Relaxed crystal structures

Cu2ZnSiSeS3 (P1), relaxed in HSE06:
{"group": "P1", "cell": {"a": 5.398, "b": 5.382, "c": 6.524, "alpha": 65.23, "beta": 65.11, "gamma": 89.69}, "sites": [["Si", "1a", 0, 0, 0], ["Cu", "1a", 0.5213, 0.5202, -0.0072], ["Cu", "1a", 0.7331, 0.2613, 0.5183], ["Zn", "1a", 0.2587, 0.7434, 0.51], ["Se", "1a", 0.1162, 0.1264, 0.2454], ["S", "1a", 0.6534, 0.6497, 0.2376], ["S", "1a", 0.3549, 0.8907, 0.7663], ["S", "1a", 0.8884, 0.3524, 0.7657]]}

Cu2ZnSiTe2Se2 (C2), relaxed in HSE06:
{"group": "C2", "cell": {"a": 8.226, "b": 11.378, "c": 5.825, "beta": 134.67}, "sites": [["Si", "2a", 0, 0, 0], ["Cu", "2a", 0, 0.5013, 0], ["Cu", "2b", 0, 0.7295, 0.5], ["Zn", "2b", 0, 0.2336, 0.5], ["Se", "4c", 0.2356, 0.1142, 0.0032], ["Te", "4c", 0.7601, 0.871, 0.5081]]}

AgCuZnSiTe4 (I-4), no spin, relaxed in HSE06:
{"group": "I-4", "cell": {"a": 6.133, "c": 12.127}, "sites": [["Si", "2a", 0, 0, 0], ["Cu", "2b", 0, 0, 0.5], ["Ag", "2c", 0, 0.5, 0.25], ["Zn", "2d", 0, 0.5, 0.75], ["Te", "8g", 0.2502, 0.2354, 0.1169]]}
